Relaxed point defects in Ga2AlAsSe3 (Cm)

Each is one defect in a periodic cell, named by the atoms that it adds and removes. Nearby atoms may have rearranged, and its site needn't be the most stable one. Unless it was free, the lattice is the bulk crystal's, which may come from another functional.

One Se vacancy (Al8As8Ga16Se23, charge -2), relaxed in r2SCAN+rVV10:
55
Lattice="1.0718 7.7466 -6.7044 1.0718 -7.7466 -6.7044 -13.0021 0 0.0225" pbc="T T T"
Ga -9.961 0 -13.065
Se -5.676 -1.932 -11.305
Se -5.68 1.928 -11.305
Se 0.564 0 -11.164
Ga -4.95 -3.867 -9.98
Ga 1.395 -1.863 -9.968
Ga -4.988 0 -9.962
Ga 1.396 1.866 -9.967
Ga -4.952 3.866 -9.98
Se -2.529 -3.885 -9.712
Se -9.151 -1.908 -9.746
Se -2.576 0.001 -9.717
Se -9.151 1.905 -9.741
Se -2.531 3.882 -9.713
Al -8.724 -3.911 -8.382
Al -8.722 3.906 -8.374
Al -8.732 -0.003 -8.289
Al -2.065 -5.848 -8.242
Al -2.165 -1.943 -8.247
Al -2.163 1.945 -8.245
Al -2.062 5.848 -8.244
As -6.281 -3.866 -7.948
As -6.295 -0.002 -7.911
As -6.279 3.863 -7.944
As 0.361 -5.996 -7.812
As 0.257 -1.965 -7.829
As 0.259 1.971 -7.827
As 0.365 5.992 -7.817
Ga -5.477 -5.847 -6.764
Ga -5.472 5.849 -6.762
Ga 1.036 -3.976 -6.7
Ga -5.459 -1.942 -6.703
Ga -5.455 1.941 -6.703
Ga 1.042 3.981 -6.693
Ga 1.05 0.003 -6.632
Se -9.631 -4.094 -6.255
Se -3.203 -5.816 -6.215
Se -3.185 -1.928 -6.173
Se -9.639 0 -6.173
Se -3.181 1.924 -6.171
Se -9.626 4.105 -6.245
Se -3.198 5.812 -6.215
Se -0.28 -3.923 -4.591
Se -6.746 -1.947 -4.583
Se -0.243 -0.006 -4.556
Se -6.744 1.942 -4.584
Se -0.275 3.917 -4.583
Se -10.134 -2.009 -3.204
Ga 0.432 -1.988 -3.233
Ga -6.068 0 -3.204
Se -10.134 1.996 -3.202
Ga 0.434 1.977 -3.228
Se -3.627 -0.001 -3.027
Al -10.112 -0.012 -1.546
As -7.518 -0.003 -1.23

One As vacancy (Al8As7Ga16Se24, charge -3), loosely relaxed in r2SCAN+rVV10:
55
Lattice="1.0718 7.7466 -6.7044 1.0718 -7.7466 -6.7044 -13.0021 0 0.0225" pbc="T T T"
Se -8.603 0.031 -12.897
Se -5.775 -2.095 -11.282
Se 0.794 -0.005 -11.323
Se -5.664 1.849 -11.15
Ga 1.516 -1.966 -10.018
Ga 1.456 1.969 -9.996
Ga -5.047 3.836 -9.965
Ga -5.044 -3.875 -9.855
Se -9.104 -1.993 -9.863
Se -9.149 2.053 -9.887
Se -2.586 -3.835 -9.679
Se -2.56 0.009 -9.711
Se -2.587 3.834 -9.661
Ga -5.798 -0.328 -9.347
Al -8.332 0.074 -8.622
Al -2.233 -5.778 -8.259
Al -8.613 -3.796 -8.285
Al -2.152 -1.816 -8.268
Al -8.631 3.847 -8.311
Al -2.234 5.783 -8.255
Al -2.252 1.828 -8.232
As 0.231 -5.806 -7.936
As 0.305 -1.922 -7.934
As 0.234 1.914 -7.909
As 0.232 5.81 -7.94
As -6.231 3.622 -7.838
As -6.225 -3.635 -7.745
Ga -5.179 -1.213 -7.04
Ga -11.694 0.01 -6.783
Ga -11.911 -3.865 -6.706
Ga 1.071 3.855 -6.741
Ga -5.551 1.39 -6.575
Ga -5.51 5.642 -6.606
Ga -5.518 -5.713 -6.542
Se -9.367 0.042 -6.481
Se -3.181 -5.8 -6.162
Se -9.639 -3.838 -6.207
Se -3.082 -1.926 -6.161
Se -9.656 3.889 -6.233
Se -3.197 5.827 -6.159
Se -3.228 1.992 -6.147
Se -0.105 0.017 -4.671
Se -0.289 -3.832 -4.646
Se -6.644 -1.929 -4.575
Se -0.297 3.842 -4.648
Se -6.771 1.889 -4.391
Ga 0.456 -1.922 -3.306
Ga 0.46 1.951 -3.293
Ga -6.128 -0.077 -3.165
Se -10.123 -1.907 -3.033
Se -3.668 -0.001 -2.974
Se -10.127 1.96 -3.007
Al -9.711 0.015 -1.553
As -7.314 -0.029 -1.056
Ga -0.024 0.003 -0.005

One As vacancy (Al8As7Ga16Se24, charge +1), relaxed in r2SCAN+rVV10:
55
Lattice="1.0718 7.7466 -6.7044 1.0718 -7.7466 -6.7044 -13.0021 0 0.0225" pbc="T T T"
Se -8.579 -0.002 -12.852
Se 0.781 -0.006 -11.34
Se -5.696 -1.892 -11.159
Se -5.692 1.876 -11.144
Ga -4.978 -3.877 -10.007
Ga 1.484 -1.945 -10.042
Ga 1.473 1.941 -10.043
Ga -4.97 3.877 -10.023
Se -9.055 -1.952 -9.79
Se -9.065 1.941 -9.791
Se -2.561 -3.902 -9.736
Se -2.674 -0.008 -9.711
Se -2.556 3.89 -9.735
Ga -5.161 -0.027 -9.36
Al -9.059 -0.004 -8.403
Al -8.693 -3.88 -8.251
Al -2.154 -1.931 -8.319
Al -2.163 1.919 -8.32
Al -8.701 3.877 -8.259
Al -2.207 -5.81 -8.239
Al -2.206 5.805 -8.243
As 0.246 -5.813 -7.923
As -6.249 -3.89 -7.912
As 0.279 -1.938 -7.938
As 0.272 1.93 -7.936
As -6.253 3.9 -7.937
As 0.246 5.809 -7.924
Ga -5.365 -1.933 -6.783
Ga -11.915 -3.88 -6.697
Ga -11.906 -0.002 -6.689
Ga -5.363 2.014 -6.716
Ga -11.917 3.878 -6.699
Ga -5.44 5.838 -6.554
Ga -5.442 -5.839 -6.544
Se -9.645 -3.85 -6.154
Se -3.131 -1.9 -6.201
Se -9.568 -0.002 -6.199
Se -3.131 1.875 -6.191
Se -9.645 3.844 -6.159
Se -3.144 -5.793 -6.124
Se -3.144 5.778 -6.128
Se -6.725 -1.903 -4.671
Se -0.267 -3.855 -4.634
Se -0.217 -0.005 -4.627
Se -6.739 1.903 -4.645
Se -0.262 3.85 -4.632
Ga 0.452 -1.94 -3.285
Ga -6.044 -0.008 -3.271
Ga 0.45 1.935 -3.285
Se -10.132 -1.939 -3.027
Se -3.636 -0.002 -3.004
Se -10.135 1.936 -3.023
Al -9.764 -0.001 -1.54
As -7.32 -0.001 -1.18
Ga -12.993 -0.001 0.016

One As vacancy (Al8As7Ga16Se24, charge -1), loosely relaxed in r2SCAN+rVV10:
55
Lattice="1.0718 7.7466 -6.7044 1.0718 -7.7466 -6.7044 -13.0021 0 0.0225" pbc="T T T"
Se -8.616 -0.004 -12.866
Se 0.769 -0.004 -11.366
Se -5.757 -2.036 -11.306
Se -5.757 2.027 -11.305
Ga 1.487 -1.951 -10.06
Ga 1.49 1.945 -10.057
Ga -5.006 -3.821 -9.875
Se -9.088 -2.03 -9.937
Se -9.084 2.018 -9.937
Ga -4.999 3.819 -9.881
Ga -5.786 -0.008 -9.75
Se -2.57 -3.812 -9.66
Se -2.566 3.807 -9.66
Se -3.15 -0.003 -9.498
Al -8.322 -0.007 -8.749
Al -2.21 -5.795 -8.261
Al -8.637 -3.787 -8.278
Al -8.636 3.784 -8.283
Al -2.212 5.792 -8.26
Al -2.287 -1.863 -8.167
Al -2.288 1.859 -8.164
As 0.246 -5.822 -7.994
As 0.241 -1.872 -7.972
As 0.241 1.867 -7.971
As 0.245 5.814 -7.995
As -6.222 -3.555 -7.767
As -6.219 3.559 -7.782
Ga 1.032 -3.857 -6.794
Ga -11.596 0 -6.839
Ga 1.035 3.854 -6.794
Ga -5.441 -5.655 -6.612
Se -9.208 -0.003 -6.571
Ga -5.44 5.654 -6.615
Ga -5.395 -1.359 -6.51
Ga -5.393 1.366 -6.514
Se -9.708 -3.77 -6.228
Se -9.704 3.76 -6.231
Se -3.144 -5.823 -6.145
Se -3.144 5.823 -6.143
Se -3.139 -1.995 -6.028
Se -3.138 2 -6.025
Se -0.269 -3.844 -4.66
Se 0.05 -0.005 -4.732
Se -0.267 3.833 -4.66
Se -6.747 -1.923 -4.422
Se -6.747 1.92 -4.421
Ga 0.522 -1.947 -3.328
Ga 0.522 1.941 -3.328
Ga -6.104 0.001 -3.102
Se -10.07 -1.95 -2.986
Se -3.663 -0.002 -2.995
Se -10.071 1.946 -2.984
Al -9.72 -0.001 -1.52
As -7.314 -0.001 -1.022
Ga -0.023 -0.002 -0.04

One Ga vacancy (Al8As8Ga15Se24, charge -3), loosely relaxed in r2SCAN+rVV10:
55
Lattice="1.0718 7.7466 -6.7044 1.0718 -7.7466 -6.7044 -13.0021 0 0.0225" pbc="T T T"
Ga -10.853 0.001 -13.365
Se -8.578 0.003 -12.852
Se -5.653 -1.916 -11.267
Se 0.827 -0.001 -11.285
Se -5.655 1.922 -11.272
Ga -5.028 -3.82 -10.072
Ga -5.03 3.825 -10.074
Ga 1.514 -1.925 -9.925
Ga 1.514 1.929 -9.925
Se -2.583 -3.862 -9.712
Se -9.087 -1.936 -9.672
Se -2.556 0.001 -9.731
Se -9.087 1.938 -9.674
Se -2.585 3.865 -9.713
Al -2.237 -5.778 -8.262
Al -2.265 -1.827 -8.301
Al -2.265 1.831 -8.303
Al -2.238 5.782 -8.262
Al -8.633 -3.871 -8.232
Al -8.556 0.003 -8.177
As -6.143 0.002 -8.22
Al -8.632 3.875 -8.234
As 0.225 -5.81 -7.896
As -6.215 -3.864 -7.934
As 0.204 -1.946 -7.883
As 0.204 1.947 -7.884
As -6.215 3.869 -7.934
As 0.224 5.811 -7.896
Ga -5.478 -1.801 -6.787
Ga -5.476 1.808 -6.788
Ga -11.915 -3.862 -6.676
Ga -11.925 0.002 -6.693
Ga -11.914 3.866 -6.677
Ga -5.486 -5.754 -6.587
Ga -5.488 5.766 -6.586
Se -3.152 -5.826 -6.162
Se -3.19 -1.971 -6.182
Se -3.188 1.974 -6.183
Se -3.154 5.828 -6.162
Se -9.646 -3.916 -6.147
Se -9.664 0.004 -6.132
Se -9.645 3.922 -6.148
Se -0.23 -3.874 -4.572
Se -6.737 -1.898 -4.604
Se -0.252 -0.001 -4.587
Se -6.736 1.903 -4.604
Se -0.229 3.874 -4.573
Ga -6.078 0.004 -3.263
Ga 0.446 -1.927 -3.247
Ga 0.445 1.931 -3.248
Se -10.143 -1.929 -2.997
Se -3.644 0 -3.008
Se -10.145 1.933 -2.997
Al -9.708 0.002 -1.523
As -7.291 0.004 -1.154

One Al vacancy (Al7As8Ga16Se24, charge -3), loosely relaxed in r2SCAN+rVV10:
55
Lattice="1.0718 7.7466 -6.7044 1.0718 -7.7466 -6.7044 -13.0021 0 0.0225" pbc="T T T"
Ga 2.139 0.001 -13.378
Se -8.574 0.002 -12.878
Se 0.867 -0.002 -11.267
Se -5.653 -1.931 -11.246
Se -5.652 1.923 -11.249
Ga -5.002 -3.884 -9.943
Ga -11.368 -1.967 -9.932
Ga -11.368 1.968 -9.933
Ga -5 3.878 -9.943
Ga -5.058 -0.002 -9.757
Se -2.567 -3.87 -9.714
Se -9.053 -1.995 -9.735
Se -2.579 -0.003 -9.717
Se -9.053 1.992 -9.738
Se -2.565 3.866 -9.713
Al -2.174 -5.811 -8.27
Al -8.752 -3.829 -8.318
Al -8.752 3.826 -8.321
Al -2.174 5.809 -8.27
Al -2.145 -1.918 -8.247
Al -2.144 1.914 -8.247
As 0.255 -5.803 -7.912
As -6.287 -3.866 -7.885
As 0.286 -1.902 -7.912
As -6.656 -0.005 -7.922
As 0.287 1.899 -7.911
As -6.287 3.861 -7.886
As 0.256 5.802 -7.914
Ga -5.493 -1.803 -6.79
Ga -5.492 1.799 -6.792
Ga -5.448 -5.787 -6.665
Ga -11.932 -3.836 -6.661
Ga 1.07 3.837 -6.683
Ga -5.449 5.784 -6.665
Ga -11.698 0 -6.642
Se -3.151 -5.828 -6.178
Se -9.655 -3.96 -6.185
Se -3.21 -1.95 -6.198
Se -3.209 1.947 -6.199
Se -9.655 3.963 -6.187
Se -3.152 5.826 -6.179
Se -9.535 0.001 -6.146
Se -0.288 -3.854 -4.597
Se -6.742 -1.947 -4.578
Se -0.291 -0.001 -4.625
Se -6.744 1.939 -4.582
Se -0.288 3.851 -4.597
Ga 0.44 -1.909 -3.308
Ga -6.109 -0.001 -3.261
Ga 0.44 1.91 -3.307
Se -10.152 -1.918 -3.036
Se -3.672 -0.002 -3.025
Se -10.153 1.915 -3.036
Al -9.795 -0.001 -1.584
As -7.348 -0.003 -1.168

One interstitial Se atom (Al8As8Ga16Se25, charge -2), relaxed in r2SCAN+rVV10:
57
Lattice="1.0718 7.7466 -6.7044 1.0718 -7.7466 -6.7044 -13.0021 0 0.0225" pbc="T T T"
Ga -10.839 0.009 -13.267
Se -8.562 -0.009 -12.735
Se -5.606 -1.937 -11.366
Se -5.671 1.925 -11.388
Se 0.781 0.011 -11.214
Ga -4.904 0.017 -10.064
Ga 1.436 -1.929 -9.876
Ga 1.415 1.951 -9.85
Se -2.513 -3.849 -9.671
Se -9.141 -1.936 -9.678
Se -2.515 -0.015 -9.671
Se -9.152 1.995 -9.681
Se -2.001 3.602 -9.513
Al -8.68 -3.909 -8.291
Al -8.69 0.04 -8.291
Al -2.165 5.827 -8.307
Al -2.239 -1.932 -8.218
Al -2.144 -5.704 -8.073
As -6.244 -3.892 -8.056
As -6.256 0.01 -8.055
Al -2.15 1.844 -8.076
Al -8.735 3.872 -8.138
As -6.306 3.853 -7.994
As 0.233 -1.933 -7.775
As 0.25 5.814 -7.75
As 0.283 -5.744 -7.717
As 0.275 1.863 -7.714
Ga -5.428 -5.801 -6.787
Ga -5.44 1.922 -6.793
Ga -5.396 5.806 -6.839
Ga -5.605 -1.938 -6.748
Ga -11.852 -3.844 -6.552
Ga -11.934 3.864 -6.56
Ga -11.844 -0.026 -6.547
Se -9.577 -3.994 -6.165
Se -3.306 -1.924 -6.181
Se -9.569 0.139 -6.158
Se -3.166 5.814 -6.189
Se -3.229 -5.695 -6.039
Se -3.241 1.84 -6.046
Se -9.657 3.897 -6.026
Se -7.475 -1.934 -5.1
Se -6.743 1.933 -4.684
Se -0.217 -3.845 -4.525
Se -0.225 -0.031 -4.53
Se -0.294 3.863 -4.492
Ga -6.468 -3.657 -3.559
Ga -6.405 -0.223 -3.553
Se -4.833 -1.972 -3.374
Ga -5.974 3.852 -3.371
Ga 0.394 -1.932 -3.129
Ga 0.35 1.917 -3.147
Se -10.217 1.883 -2.979
Se -10.194 -1.934 -2.899
Se -3.134 0.289 -2.817
Al -9.787 0.008 -1.439
As -7.357 0.014 -1.293

One interstitial Ga atom (Al8As8Ga17Se24, charge +3), relaxed in r2SCAN+rVV10:
57
Lattice="1.0718 7.7466 -6.7044 1.0718 -7.7466 -6.7044 -13.0021 0 0.0225" pbc="T T T"
Ga -10.797 -0.002 -13.35
Se -8.535 0.004 -12.833
Se -5.711 -1.945 -11.301
Se 0.807 -0.026 -11.331
Se -5.713 1.911 -11.274
Ga -5.005 -3.875 -10.009
Ga 1.544 -1.955 -10.021
Ga -5.008 -0.041 -9.963
Ga -5.119 3.873 -9.981
Ga 1.516 1.812 -9.93
Se -2.574 -3.875 -9.727
Se -9.056 -1.946 -9.735
Se -2.576 -0.022 -9.74
Se -9.091 1.939 -9.735
Se -2.635 3.873 -9.619
Al -2.083 -5.799 -8.352
Al -2.081 -1.95 -8.353
Al -8.72 -3.874 -8.25
Al -8.724 -0.011 -8.258
Al -2.145 1.816 -8.202
Al -8.753 3.873 -8.236
Al -2.145 5.932 -8.206
As 0.303 -5.831 -7.925
As -6.246 -3.876 -7.918
As 0.305 -1.917 -7.926
As -6.269 0.017 -7.904
As 0.263 1.93 -7.883
As -6.295 3.87 -7.885
As 0.263 5.815 -7.883
Ga -11.865 -3.872 -6.777
Ga -5.573 -5.819 -6.686
Ga -5.572 -1.931 -6.685
Ga -5.448 1.945 -6.682
Ga -5.45 5.8 -6.684
Ga -11.868 0.004 -6.646
Ga -11.923 3.874 -6.637
Se -3.152 -5.971 -6.172
Se -3.15 -1.784 -6.174
Se -3.168 5.835 -6.152
Se -9.639 -3.87 -6.128
Se -9.607 0 -6.129
Se -3.167 1.919 -6.148
Se -9.661 3.876 -6.12
Ga -2.609 -3.877 -5.149
Se -0.192 -3.875 -4.598
Se -6.786 -1.917 -4.569
Se -0.266 0.022 -4.627
Se -6.785 1.939 -4.597
Se -0.294 3.872 -4.601
Ga -6.08 0.04 -3.26
Ga 0.471 1.955 -3.316
Ga 0.444 -1.812 -3.226
Se -10.162 -1.942 -3.03
Se -3.647 0.02 -3.039
Se -10.129 1.944 -3.03
Al -9.798 0.01 -1.554
As -7.343 -0.022 -1.203

One interstitial Ga atom (Al8As8Ga17Se24, charge +1), relaxed in r2SCAN+rVV10:
57
Lattice="1.0718 7.7466 -6.7044 1.0718 -7.7466 -6.7044 -13.0021 0 0.0225" pbc="T T T"
Ga -10.838 -0.008 -13.336
Se -8.567 0.003 -12.824
Se -5.712 -1.93 -11.276
Se 0.799 0 -11.284
Se -5.736 1.936 -11.234
Ga -5.002 -3.874 -9.995
Ga 1.527 -1.934 -9.975
Ga -4.999 -0.011 -9.944
Ga 1.511 1.868 -9.894
Ga -5.001 3.873 -9.935
Se -2.603 -3.876 -9.729
Se -9.064 -1.93 -9.724
Se -2.581 0.007 -9.713
Se -9.091 1.931 -9.7
Se -2.578 3.872 -9.714
Al -2.149 -5.811 -8.28
Al -8.698 -3.873 -8.268
Al -2.151 -1.938 -8.28
Al -8.72 0 -8.237
Al -2.208 1.937 -8.236
Al -8.724 3.873 -8.225
Al -2.21 5.811 -8.237
As 0.279 -5.83 -7.894
As -6.256 -3.877 -7.911
As 0.277 -1.919 -7.894
As -6.29 0.022 -7.888
As 0.224 1.938 -7.854
As -6.279 3.87 -7.877
As 0.222 5.808 -7.853
Ga -5.589 -5.828 -6.659
Ga -11.851 -3.872 -6.702
Ga -5.587 -1.924 -6.66
Ga -5.446 1.947 -6.658
Ga -5.446 5.798 -6.66
Ga -11.91 0.008 -6.634
Ga -11.937 3.875 -6.619
Ga -2.007 -3.877 -6.338
Se -3.273 -6.071 -6.167
Se -3.27 -1.682 -6.165
Se -9.591 -3.87 -6.145
Se -9.639 0.002 -6.121
Se -3.168 1.947 -6.137
Se -9.66 3.877 -6.118
Se -3.168 5.798 -6.137
Se -0.273 -0.003 -4.582
Se -6.784 1.925 -4.57
Se -0.281 3.873 -4.56
Se -0.105 -3.874 -4.521
Se -6.81 -1.944 -4.533
Ga 0.455 1.934 -3.272
Ga 0.439 -1.866 -3.189
Ga -6.072 0.007 -3.242
Se -10.162 -1.932 -2.994
Se -3.654 -0.009 -3.013
Se -10.137 1.93 -3.019
Al -9.793 0.002 -1.533
As -7.363 -0.028 -1.186

One interstitial Al atom (Al9As8Ga16Se24, charge +3), loosely relaxed in r2SCAN+rVV10:
57
Lattice="1.0718 7.7466 -6.7044 1.0718 -7.7466 -6.7044 -13.0021 0 0.0225" pbc="T T T"
Ga -10.798 -0.003 -13.35
Se -8.537 0.004 -12.833
Se -5.71 -1.945 -11.301
Se 0.802 -0.026 -11.333
Se -5.716 1.91 -11.272
Ga -5.005 -3.874 -10.008
Ga 1.543 -1.954 -10.021
Ga -5.006 -0.044 -9.962
Ga -5.123 3.872 -9.982
Ga 1.515 1.809 -9.93
Se -2.572 -3.876 -9.736
Se -9.057 -1.944 -9.735
Se -2.575 -0.021 -9.742
Se -9.092 1.94 -9.736
Se -2.63 3.872 -9.633
Al -2.085 -5.797 -8.354
Al -2.084 -1.952 -8.357
Al -8.723 -3.874 -8.253
Al -8.722 -0.009 -8.257
Al -2.147 1.814 -8.201
Al -8.753 3.873 -8.237
Al -2.146 5.933 -8.202
As 0.301 -5.833 -7.927
As -6.253 -3.875 -7.92
As 0.302 -1.916 -7.927
As -6.265 0.017 -7.901
As 0.262 1.931 -7.883
As -6.295 3.871 -7.884
As 0.263 5.815 -7.883
Ga -11.866 -3.873 -6.782
Ga -5.575 -5.813 -6.683
Ga -5.575 -1.935 -6.682
Ga -5.442 1.946 -6.681
Ga -5.443 5.799 -6.681
Ga -11.871 0.004 -6.646
Ga -11.921 3.874 -6.636
Se -3.151 -5.933 -6.175
Se -3.15 -1.816 -6.178
Se -9.642 -3.87 -6.13
Se -9.609 0 -6.129
Se -3.163 1.939 -6.149
Se -9.659 3.875 -6.12
Se -3.163 5.809 -6.15
Al -2.596 -3.874 -5.125
Se -0.201 -3.875 -4.6
Se -6.788 -1.915 -4.567
Se -0.27 0.022 -4.628
Se -6.782 1.939 -4.596
Se -0.291 3.871 -4.6
Ga -6.078 0.042 -3.258
Ga 0.472 1.953 -3.316
Ga 0.444 -1.809 -3.226
Se -10.164 -1.943 -3.031
Se -3.647 0.018 -3.037
Se -10.129 1.941 -3.03
Al -9.794 0.009 -1.553
As -7.338 -0.021 -1.197

Se in place of one Ga atom (Al8As8Ga15Se25, charge +1), loosely relaxed in r2SCAN+rVV10:
56
Lattice="1.0718 7.7466 -6.7044 1.0718 -7.7466 -6.7044 -13.0021 0 0.0225" pbc="T T T"
Se -8.478 0.017 -13.053
Se -5.68 -1.929 -11.307
Se -5.682 1.925 -11.304
Se 0.492 -0.001 -10.969
Ga -4.978 -3.876 -9.997
Ga -5.003 0 -9.956
Ga -4.977 3.876 -9.996
Ga 1.462 -1.904 -9.877
Ga 1.46 1.904 -9.87
Se -2.554 -3.874 -9.721
Se -9.114 -1.914 -9.734
Se -2.603 -0.003 -9.67
Se -9.116 1.913 -9.729
Se -2.553 3.867 -9.72
Al -2.239 -5.833 -8.273
Al -8.675 -3.856 -8.29
Al -8.679 3.858 -8.286
Al -2.24 5.832 -8.275
Al -2.217 -1.951 -8.214
Al -8.716 -0.001 -8.245
Al -2.22 1.947 -8.211
As 0.27 -5.75 -8
As 0.267 5.744 -8.006
As -6.241 -3.869 -7.923
As -6.285 -0.003 -7.9
As -6.244 3.864 -7.924
As 0.219 -1.995 -7.814
As 0.215 1.988 -7.807
Ga -5.419 -5.796 -6.689
Ga -5.437 -1.93 -6.692
Ga 1.062 -0.002 -6.681
Ga -5.439 1.928 -6.694
Ga -5.416 5.791 -6.689
Ga -11.885 -3.896 -6.577
Ga -11.886 3.891 -6.58
Se -3.137 -5.825 -6.158
Se -9.597 -3.938 -6.168
Se -9.599 3.956 -6.164
Se -3.134 5.826 -6.158
Se -3.176 -1.955 -6.122
Se -9.665 0.003 -6.141
Se -3.18 1.952 -6.119
Se -0.266 -3.933 -4.568
Se -6.765 -1.936 -4.598
Se -0.281 -0.004 -4.595
Se -6.761 1.927 -4.597
Se -0.264 3.925 -4.568
Ga 0.5 -1.951 -3.368
Ga 0.504 1.945 -3.368
Ga -6.029 -0.004 -3.304
Se -10.102 -1.982 -3.118
Se -3.611 0 -3.061
Se -10.099 1.983 -3.121
Al -9.648 0.001 -1.773
As -7.268 -0.004 -1.217
Se -12.989 -0.003 0.016

Se in place of one Al atom (Al7As8Ga16Se25, charge +1), relaxed in r2SCAN+rVV10:
56
Lattice="1.0718 7.7466 -6.7044 1.0718 -7.7466 -6.7044 -13.0021 0 0.0225" pbc="T T T"
Ga -10.853 -0.001 -13.356
Se -8.582 -0.007 -12.788
Se -5.711 -1.951 -11.257
Se 0.835 -0.004 -11.297
Se -5.721 1.947 -11.26
Ga 1.566 -1.992 -10.051
Se -9.058 -2.255 -10.019
Ga -5.036 0.002 -9.974
Ga 1.548 1.989 -10.047
Se -9.074 2.239 -9.976
Ga -4.982 -3.861 -9.913
Ga -4.989 3.86 -9.916
Se -2.569 -3.877 -9.709
Se -2.622 -0.002 -9.73
Se -2.576 3.878 -9.71
Al -8.726 -3.912 -8.322
Al -2.189 -1.925 -8.268
Al -2.203 1.927 -8.27
Al -8.73 3.912 -8.302
Al -2.196 -5.813 -8.23
Se -8.584 -0.018 -8.215
Al -2.193 5.811 -8.23
As 0.279 -1.938 -7.976
As 0.259 1.932 -7.975
As 0.251 -5.822 -7.912
As -6.287 -3.902 -7.871
As -6.289 3.901 -7.867
As 0.254 5.815 -7.912
As -6.15 -0.003 -7.752
Ga 1.036 -3.863 -6.709
Ga -11.916 0.002 -6.744
Ga 1.015 3.854 -6.701
Ga -5.427 -5.823 -6.642
Ga -5.429 -2.053 -6.581
Ga -5.431 2.052 -6.583
Ga -5.422 5.824 -6.64
Se -9.677 -3.669 -6.212
Se -3.144 -1.915 -6.154
Se -3.147 1.919 -6.152
Se -9.696 3.643 -6.191
Se -3.152 -5.801 -6.127
Se -9.535 0.061 -6.106
Se -3.147 5.809 -6.126
Se -0.201 -0.008 -4.662
Se -0.329 -3.839 -4.643
Se -0.341 3.831 -4.635
Se -6.766 -1.944 -4.522
Se -6.763 1.942 -4.521
Ga 0.421 -1.944 -3.299
Ga 0.413 1.934 -3.3
Ga -6.038 -0.001 -3.212
Se -10.17 -1.869 -2.991
Se -3.627 -0.002 -3.004
Se -10.177 1.855 -2.994
Al -9.78 -0.002 -1.485
As -7.33 -0.003 -1.158

Ga in place of one As atom (Al8As7Ga17Se24, charge -2), relaxed in r2SCAN+rVV10:
56
Lattice="1.0718 7.7466 -6.7044 1.0718 -7.7466 -6.7044 -13.0021 0 0.0225" pbc="T T T"
Se -8.582 -0.001 -12.875
Se -5.652 -1.935 -11.317
Se 0.826 -0.001 -11.311
Se -5.652 1.934 -11.318
Ga -5.038 -3.864 -9.971
Ga 1.526 -1.946 -9.982
Ga 1.528 1.947 -9.983
Ga -5.04 3.863 -9.967
Ga -5.037 0.001 -9.836
Se -2.596 -3.867 -9.732
Se -9.097 -1.936 -9.706
Se -2.53 -0.003 -9.727
Se -9.096 1.935 -9.708
Se -2.596 3.86 -9.732
Al -2.218 -5.803 -8.286
Al -2.209 -1.926 -8.261
Al -2.207 1.922 -8.263
Al -2.219 5.8 -8.287
Al -8.651 -3.857 -8.245
Al -8.669 0.001 -8.188
Al -8.652 3.858 -8.245
As 0.231 -5.81 -7.919
As -6.231 -3.856 -7.872
As 0.228 -1.949 -7.936
As 0.23 1.946 -7.937
As -6.234 3.856 -7.869
As 0.23 5.807 -7.919
Ga -6.312 0 -7.845
Ga -5.443 -5.792 -6.692
Ga -11.925 -3.866 -6.691
Ga -5.366 -1.816 -6.717
Ga 1.008 0 -6.702
Ga -5.364 1.819 -6.718
Ga -11.926 3.867 -6.691
Ga -5.446 5.798 -6.694
Se -3.15 -5.848 -6.183
Se -9.654 -3.893 -6.159
Se -9.655 3.892 -6.158
Se -3.153 5.846 -6.185
Se -3.072 -2.039 -6.141
Se -9.755 -0.001 -6.127
Se -3.07 2.038 -6.143
Se -0.254 -3.871 -4.607
Se -6.718 -1.952 -4.578
Se -0.303 -0.003 -4.573
Se -6.716 1.945 -4.579
Se -0.254 3.868 -4.608
Ga 0.445 -1.938 -3.277
Ga -6.099 -0.002 -3.278
Ga 0.444 1.938 -3.278
Se -10.145 -1.945 -3.014
Se -3.664 -0.002 -3.038
Se -10.146 1.945 -3.015
Al -9.747 0.002 -1.56
As -7.327 0.002 -1.192
Ga 0 0 -0.001

Al in place of one As atom (Al9As7Ga16Se24, charge -2), relaxed in r2SCAN+rVV10:
56
Lattice="1.0718 7.7466 -6.7044 1.0718 -7.7466 -6.7044 -13.0021 0 0.0225" pbc="T T T"
Se -8.586 -0.001 -12.879
Se -5.655 -1.941 -11.335
Se 0.823 -0.001 -11.318
Se -5.653 1.938 -11.335
Ga -5.041 -3.856 -9.964
Ga 1.518 -1.947 -9.989
Ga 1.52 1.947 -9.988
Ga -5.042 3.856 -9.963
Ga -5.008 -0.001 -9.886
Se -2.598 -3.863 -9.729
Se -9.108 -1.937 -9.707
Se -2.509 -0.003 -9.726
Se -9.106 1.935 -9.709
Se -2.599 3.857 -9.73
Al -2.221 -5.802 -8.286
Al -2.202 -1.929 -8.258
Al -2.201 1.926 -8.26
Al -2.222 5.799 -8.287
Al -8.656 -3.855 -8.241
Al -8.722 0.001 -8.183
Al -8.658 3.857 -8.243
As 0.228 -5.806 -7.919
As -6.236 -3.85 -7.87
As 0.229 -1.953 -7.94
As 0.231 1.951 -7.94
As -6.24 3.849 -7.87
As 0.227 5.804 -7.919
Al -6.28 0 -7.842
Ga -5.449 -5.793 -6.709
Ga -11.928 -3.866 -6.687
Ga -5.315 -1.837 -6.687
Ga 0.979 0 -6.699
Ga -5.315 1.841 -6.688
Ga -11.927 3.867 -6.688
Ga -5.452 5.797 -6.71
Se -3.16 -5.853 -6.188
Se -9.657 -3.893 -6.154
Se -9.657 3.893 -6.155
Se -3.162 5.851 -6.189
Se -3.023 -2.067 -6.121
Se -9.787 0 -6.115
Se -3.023 2.066 -6.124
Se -0.263 -3.87 -4.608
Se -6.708 -1.958 -4.576
Se -0.318 -0.003 -4.563
Se -6.706 1.952 -4.574
Se -0.263 3.867 -4.61
Ga 0.441 -1.94 -3.277
Ga -6.1 -0.002 -3.277
Ga 0.44 1.94 -3.278
Se -10.148 -1.947 -3.015
Se -3.666 -0.002 -3.039
Se -10.149 1.949 -3.016
Al -9.754 0.002 -1.565
As -7.337 0.001 -1.201
Ga -0.004 0 -0.006
